Relaxed crystal structures

LiPd4Bi (C2/m), relaxed in r2SCAN:
{"group": "C2/m", "cell": {"a": 4.732, "b": 9.043, "c": 4.705, "beta": 104.98}, "sites": [["Li", "2a", 0, 0, 0], ["Pd", "4g", 0, 0.3346, 0], ["Pd", "4h", 0, 0.162, 0.5], ["Bi", "2d", 0, 0.5, 0.5]]}

LiPd5 (C2/m), relaxed in r2SCAN:
{"group": "C2/m", "cell": {"a": 4.749, "b": 8.246, "c": 4.739, "beta": 109.89}, "sites": [["Li", "2a", 0, 0, 0], ["Pd", "4g", 0, 0.3345, 0], ["Pd", "4h", 0, 0.1656, 0.5], ["Pd", "2d", 0, 0.5, 0.5]]}

AgAu4In (C2/m), relaxed in r2SCAN:
{"group": "C2/m", "cell": {"a": 5.061, "b": 8.915, "c": 5.046, "beta": 107.85}, "sites": [["Ag", "2a", 0, 0, 0], ["Au", "4g", 0, 0.3341, 0], ["Au", "4h", 0, 0.1653, 0.5], ["In", "2d", 0, 0.5, 0.5]]}

MgAu4In (Cmmm), relaxed in r2SCAN:
{"group": "Cmmm", "cell": {"a": 5.007, "b": 8.778, "c": 4.993}, "sites": [["Mg", "2a", 0, 0, 0], ["Au", "4i", 0, 0.3351, 0], ["Au", "4j", 0, 0.1625, 0.5], ["In", "2c", 0.5, 0, 0.5]]}

Pd2Au (Immm), relaxed in r2SCAN:
{"group": "Immm", "cell": {"a": 2.822, "b": 8.465, "c": 3.961}, "sites": [["Au", "2a", 0, 0, 0], ["Pd", "4g", 0, 0.3321, 0]]}

Pd4AuCd (C2/m), relaxed in r2SCAN:
{"group": "C2/m", "cell": {"a": 4.87, "b": 8.495, "c": 4.871, "beta": 108.21}, "sites": [["Au", "2a", 0, 0, 0], ["Pd", "4g", 0, 0.3316, 0], ["Pd", "4h", 0, 0.1669, 0.5], ["Cd", "2d", 0, 0.5, 0.5]]}

Pd4AuBi (C2/m), relaxed in LDA:
{"group": "C2/m", "cell": {"a": 4.851, "b": 8.545, "c": 4.819, "beta": 105.69}, "sites": [["Pd", "4g", 0, 0.3297, 0], ["Pd", "4h", 0, 0.1651, 0.5], ["Au", "2a", 0, 0, 0], ["Bi", "2d", 0, 0.5, 0.5]]}
